Relaxed structures: I4/mmm Sr2TiO4(001) on I41/amd TiO2(112)

2 cells of Sr2TiO4(001) on 1 of TiO2(112), with [110] along [1-10]; the film is strained by −0.5% and −2.5% in the plane and +1.2% along its normal. The learned potential PET-MAD placed the film on the substrate, for up to three pairs of terminations. DFT then relaxed up to 6 Å on each side of the interface, with the rest of the substrate held and the rest of the film rigid, and the same atoms of each slab alone.

The strained slab of I4/mmm Sr2TiO4(001) alone (24 O, 12 Sr and 6 Ti atoms), relaxed in r2SCAN+rVV10:
42
Lattice="5.3533 0 0 0 5.4594 0 0 0 30.24" pbc="T T F"
O 0.656 2.149 6.786
O 3.333 4.879 6.786
Sr 3.334 2.154 6.94
Sr 0.657 4.884 6.94
O 1.995 0.785 8.761
O 4.672 0.785 8.761
Ti 0.657 2.153 8.751
O 1.995 3.515 8.761
O 4.671 3.515 8.761
Ti 3.333 4.882 8.751
Sr 3.333 2.153 10.636
Sr 0.657 4.883 10.636
O 0.657 2.15 10.775
O 3.333 4.879 10.775
O 3.333 2.149 13.109
O 0.656 4.879 13.109
Sr 0.657 2.154 13.255
Sr 3.334 4.883 13.255
O 1.995 0.786 15.12
O 4.671 0.786 15.119
Ti 3.334 2.152 15.119
O 1.994 3.515 15.119
O 4.672 3.515 15.12
Ti 0.657 4.881 15.119
Sr 0.657 2.153 16.983
Sr 3.334 4.882 16.983
O 3.333 2.151 17.13
O 0.657 4.881 17.13
O 0.654 2.147 19.47
O 3.331 4.877 19.47
Sr 3.334 2.156 19.613
Sr 0.657 4.886 19.613
O 1.993 0.784 21.485
O 4.671 0.784 21.485
Ti 0.657 2.153 21.498
O 1.995 3.514 21.485
O 4.67 3.514 21.485
Ti 3.334 4.883 21.498
Sr 3.336 2.157 23.309
Sr 0.659 4.886 23.309
O 0.654 2.146 23.459
O 3.331 4.876 23.459
